Relaxed structures from a DFT study of these cases:
- W (Im-3m)
- pseudomorphic W on monolayer MoS2

They can include metastable forms and reference structures, such as a clean host or a free molecule. Learned potentials proposed many of the starting structures, and made any amorphous part.

Whole layers (MoS2W, net moment 0.7 μB), relaxed in r2SCAN+rVV10:
4
Lattice="3.1724 0 0 1.5862 2.7474 0 0 0 25.1" pbc="T T F"
S 1.586 0.916 1.834
Mo 0 0 3.329
S 1.586 0.916 5.267
W 3.172 1.832 6.867

Whole layers (MoS2W), relaxed in r2SCAN+rVV10:
4
Lattice="3.1724 0 0 1.5862 2.7474 0 0 0 25.1" pbc="T T F"
S 1.586 0.916 1.996
Mo 0 0 3.544
S 1.586 0.916 5.162
W 1.586 0.916 7.455

Whole layers (MoS2W), relaxed in r2SCAN+rVV10:
4
Lattice="3.1724 0 0 1.5862 2.7474 0 0 0 25.1" pbc="T T F"
S 1.388 0.801 2.048
Mo 4.56 2.633 3.6
S 1.388 0.801 5.234
W 4.56 2.633 6.675

Whole layers (MoS2W), relaxed in PBEsol:
4
Lattice="3.1408 0 0 1.5704 2.72 0 0 0 24.85" pbc="T T F"
S 1.57 0.907 1.938
Mo 0 0 3.497
S 1.57 0.907 5.125
W 0 0 6.583

Whole layers (MoS2W), relaxed in rev-vdW-DF2:
4
Lattice="3.1701 0 0 1.585 2.7454 0 0 0 25.0817" pbc="T T F"
S 1.585 0.915 1.957
Mo 0 0 3.523
S 1.585 0.915 5.173
W 0 0 6.645

Whole layers (MoS2W2), relaxed in r2SCAN+rVV10:
5
Lattice="3.1724 0 0 1.5862 2.7474 0 0 0 25.1" pbc="T T F"
S 1.586 0.916 1.854
Mo 0 0 3.404
S 1.586 0.916 5.036
W 0 0 6.959
W 3.172 1.832 8.655

Whole layers (MoS2W2), relaxed in r2SCAN+rVV10:
5
Lattice="3.1724 0 0 1.5862 2.7474 0 0 0 25.1" pbc="T T F"
S 1.746 1.008 1.929
Mo 0.159 0.092 3.473
S 1.745 1.008 5.114
W 0.157 0.091 6.91
W 1.744 1.007 8.682

Whole layers (MoS2W2), relaxed in r2SCAN+rVV10:
5
Lattice="3.1724 0 0 1.5862 2.7474 0 0 0 25.1" pbc="T T F"
S 1.586 0.916 1.989
Mo 0 0 3.542
S 1.586 0.916 5.122
W 1.586 0.916 7.642
W 3.172 1.832 9.318

Whole layers (MoS2W2), relaxed in r2SCAN+rVV10:
5
Lattice="3.1724 0 0 1.5862 2.7474 0 0 0 25.1" pbc="T T F"
S 1.586 0.916 1.986
Mo 0 0 3.538
S 1.586 0.916 5.123
W 1.586 0.916 7.649
W 0 0 9.316

Whole layers (MoS2W2), relaxed in r2SCAN+rVV10:
5
Lattice="3.1724 0 0 1.5862 2.7474 0 0 0 25.1" pbc="T T F"
S 1.586 0.916 1.797
Mo 0 0 3.331
S 1.586 0.916 5.013
W 3.172 1.832 7.188
W 0 0 8.836

Whole layers (MoS2W2), relaxed in r2SCAN+rVV10:
5
Lattice="3.1724 0 0 1.5862 2.7474 0 0 0 25.1" pbc="T T F"
S 1.586 0.916 1.651
Mo 0 0 3.197
S 1.586 0.916 4.801
W 3.172 1.832 7.438
W 1.586 0.916 9.076

Whole layers (MoS2W2), relaxed in r2SCAN+rVV10:
5
Lattice="3.1724 0 0 1.5862 2.7474 0 0 0 25.1" pbc="T T F"
S 2.203 1.272 1.7
Mo 0.619 0.357 3.25
S 2.208 1.275 4.834
W 2.26 1.305 7.36
W 4.606 2.659 9.219

Whole layers (MoS2W2), relaxed in PBEsol:
5
Lattice="3.1408 0 0 1.5704 2.72 0 0 0 24.85" pbc="T T F"
S 1.57 0.908 1.942
Mo 3.141 0.002 3.499
S 1.57 0.908 5.081
W 1.57 0.905 7.58
W 3.141 1.81 9.271

Whole layers (MoS2W2), relaxed in rev-vdW-DF2:
5
Lattice="3.1701 0 0 1.585 2.7454 0 0 0 25.0817" pbc="T T F"
S 1.585 0.915 1.965
Mo 1.585 2.745 3.532
S 1.585 0.915 5.123
W 1.585 0.915 7.656
W 3.171 1.831 9.343

Whole layers (MoS2W3), relaxed in r2SCAN+rVV10:
6
Lattice="3.1724 0 0 1.5862 2.7474 0 0 0 25.1" pbc="T T F"
S 1.454 0.839 2.043
Mo 4.626 2.671 3.596
S 1.454 0.839 5.173
W 1.454 0.839 7.592
W 3.041 1.756 9.469
W 1.454 0.84 11.257

Whole layers (MoS2W3), relaxed in r2SCAN+rVV10:
6
Lattice="3.1724 0 0 1.5862 2.7474 0 0 0 25.1" pbc="T T F"
S 1.586 0.916 1.957
Mo 0 0 3.51
S 1.586 0.916 5.094
W 1.586 0.916 7.542
W 0 0 9.489
W 3.172 1.832 11.337

Whole layers (MoS2W3), relaxed in r2SCAN+rVV10:
6
Lattice="3.1724 0 0 1.5862 2.7474 0 0 0 25.1" pbc="T T F"
S 1.716 0.991 2.043
Mo 0.13 0.075 3.595
S 1.716 0.991 5.174
W 1.72 0.993 7.6
W 0.134 0.078 9.462
W 1.721 0.994 11.254

Whole layers (MoS2W3), relaxed in r2SCAN+rVV10:
6
Lattice="3.1724 0 0 1.5862 2.7474 0 0 0 25.1" pbc="T T F"
S 1.988 1.148 2.055
Mo 0.401 0.232 3.608
S 1.988 1.148 5.19
W 1.984 1.145 7.629
W 3.571 2.061 9.597
W 0.398 0.229 11.443

Whole layers (MoS2W3), relaxed in r2SCAN+rVV10:
6
Lattice="3.1724 0 0 1.5862 2.7474 0 0 0 25.1" pbc="T T F"
S 1.629 0.913 2.006
Mo 1.629 2.745 3.558
S 1.629 0.91 5.143
W 1.777 1.05 7.576
W 3.807 2.283 9.635
W 2.238 2.185 11.604

Whole layers (MoS2W3), relaxed in r2SCAN+rVV10:
6
Lattice="3.1724 0 0 1.5862 2.7474 0 0 0 25.1" pbc="T T F"
S 1.586 0.916 1.903
Mo 0 0 3.454
S 1.586 0.916 5.064
W 0 0 6.629
W 3.172 1.832 8.875
W 0 0 10.639

Whole layers (MoS2W3), relaxed in r2SCAN+rVV10:
6
Lattice="3.1724 0 0 1.5862 2.7474 0 0 0 25.1" pbc="T T F"
S 1.586 0.914 1.909
Mo 1.586 2.745 3.46
S 1.586 0.914 5.072
W 1.586 2.747 6.663
W 3.172 1.835 8.834
W 1.586 0.919 10.623

Whole layers (MoS2W3), relaxed in r2SCAN+rVV10:
6
Lattice="3.1724 0 0 1.5862 2.7474 0 0 0 25.1" pbc="T T F"
S 1.546 0.892 1.923
Mo 4.717 2.723 3.475
S 1.537 0.887 5.079
W 4.693 2.709 6.658
W 3.222 1.861 8.853
W 0.941 0.543 10.773

Whole layers (MoS2W3), relaxed in r2SCAN+rVV10:
6
Lattice="3.1724 0 0 1.5862 2.7474 0 0 0 25.1" pbc="T T F"
S 1.586 0.916 1.916
Mo 0 0 3.459
S 1.586 0.916 5.087
W 0 0 6.641
W 1.586 0.916 8.837
W 0 0 10.609

Whole layers (MoS2W3), relaxed in r2SCAN+rVV10:
6
Lattice="3.1724 0 0 1.5862 2.7474 0 0 0 25.1" pbc="T T F"
S 1.63 0.941 1.928
Mo 0.047 0.027 3.47
S 1.624 0.938 5.1
W 0.051 0.029 6.667
W 1.54 0.889 8.822
W 3.833 2.213 10.762

Whole layers (MoS2W3), relaxed in r2SCAN+rVV10:
6
Lattice="3.1724 0 0 1.5862 2.7474 0 0 0 25.1" pbc="T T F"
S 1.586 0.916 1.865
Mo 0 0 3.383
S 1.586 0.916 5.129
W 3.172 1.832 6.893
W 0 0 8.96
W 1.586 0.916 10.768

Whole layers (MoS2W3), relaxed in r2SCAN+rVV10:
6
Lattice="3.1724 0 0 1.5862 2.7474 0 0 0 25.1" pbc="T T F"
S 1.586 0.916 1.845
Mo 0 0 3.356
S 1.586 0.916 5.131
W 3.172 1.832 6.834
W 0 0 9.037
W 3.172 1.832 10.796

Whole layers (MoS2W3), relaxed in r2SCAN+rVV10:
6
Lattice="3.1724 0 0 1.5862 2.7474 0 0 0 25.1" pbc="T T F"
S 0.926 0.534 2.021
Mo 4.098 2.366 3.56
S 0.925 0.534 5.204
W 4.098 2.366 6.768
W 0.925 0.534 8.921
W 2.511 1.45 10.724

Whole layers (MoS2W3), relaxed in r2SCAN+rVV10:
6
Lattice="3.1724 0 0 1.5862 2.7474 0 0 0 25.1" pbc="T T F"
S 1.586 0.916 1.877
Mo 0 0 3.385
S 1.586 0.916 5.188
W 3.172 1.832 6.893
W 1.586 0.916 9.063
W 3.172 1.832 10.834

Whole layers (MoS2W3), relaxed in r2SCAN+rVV10:
6
Lattice="3.1724 0 0 1.5862 2.7474 0 0 0 25.1" pbc="T T F"
S 1.586 0.916 1.883
Mo 0 0 3.394
S 1.586 0.916 5.195
W 3.172 1.832 6.918
W 1.586 0.916 9.02
W 0 0 10.83

Whole layers (MoS2W3), relaxed in r2SCAN+rVV10:
6
Lattice="3.1724 0 0 1.5862 2.7474 0 0 0 25.1" pbc="T T F"
S 0.903 0.521 2.049
Mo 4.076 2.353 3.6
S 0.902 0.521 5.21
W 4.063 2.346 6.776
W 2.546 1.47 9.02
W 4.165 2.405 10.784

Whole layers (MoS2W3), relaxed in PBEsol:
6
Lattice="3.1408 0 0 1.5704 2.72 0 0 0 24.85" pbc="T T F"
S 1.605 0.927 1.873
Mo 0.038 0.022 3.421
S 1.6 0.924 5.044
W 0.043 0.025 6.613
W 1.536 0.887 8.769
W 3.815 2.203 10.719

Whole layers (MoS2W3), relaxed in rev-vdW-DF2:
6
Lattice="3.1701 0 0 1.585 2.7454 0 0 0 25.0817" pbc="T T F"
S 1.624 0.937 1.897
Mo 0.042 0.024 3.453
S 1.619 0.935 5.094
W 0.048 0.028 6.683
W 1.545 0.892 8.841
W 3.84 2.217 10.795
